Relaxed point defects in MgAuSb (F-43m)

Each is one defect in a periodic cell, named by the atoms that it adds and removes. Nearby atoms may have rearranged, and its site needn't be the most stable one. Unless it was free, the lattice is the bulk crystal's, which may come from another functional.

One Au vacancy (Au15Mg16Sb16), relaxed in r2SCAN:
47
Lattice="-6.4777 6.4777 -6.4777 6.4777 6.4777 -6.4777 6.4777 -6.4777 -6.4777" pbc="T T T"
Sb 3.243 3.243 -16.195
Mg 6.473 3.265 -16.19
Mg 3.265 6.473 -16.19
Au 4.853 1.631 -14.569
Au 1.631 4.853 -14.569
Sb 6.478 3.243 -12.96
Sb 3.243 6.478 -12.96
Mg 6.473 6.473 -12.982
Mg 0.105 0.105 -12.851
Sb 3.172 0.067 -12.889
Mg 3.134 3.134 -12.851
Sb 0.067 3.172 -12.889
Au 4.853 -1.614 -11.324
Au 8.097 1.619 -11.336
Au -1.614 4.853 -11.324
Au 4.853 4.853 -11.348
Au 1.619 8.097 -11.336
Sb 0.067 0.067 -9.784
Mg 3.134 0.105 -9.821
Mg 0.105 3.134 -9.821
Sb 3.172 3.172 -9.784
Sb 3.243 -3.239 -9.713
Mg 6.473 -3.234 -9.69
Sb 6.478 -0.004 -9.713
Sb -3.239 3.243 -9.713
Mg 6.452 3.243 -9.712
Mg -3.234 6.473 -9.69
Sb -0.004 6.478 -9.713
Mg 3.243 6.452 -9.712
Sb 6.474 6.474 -9.717
Au 1.631 -1.614 -8.103
Au -1.614 1.631 -8.103
Au 4.853 1.608 -8.103
Au 1.608 4.853 -8.103
Au 8.085 4.864 -8.092
Au 4.864 8.085 -8.092
Mg 3.265 -3.234 -6.482
Sb 3.243 -0.004 -6.477
Mg 6.473 -0.026 -6.482
Sb -0.004 3.243 -6.477
Mg 3.243 3.243 -6.504
Sb 6.474 3.238 -6.482
Mg -3.234 3.265 -6.482
Mg -0.026 6.473 -6.482
Sb 3.238 6.474 -6.482
Au 1.619 1.619 -4.858
Au 4.864 4.864 -4.87
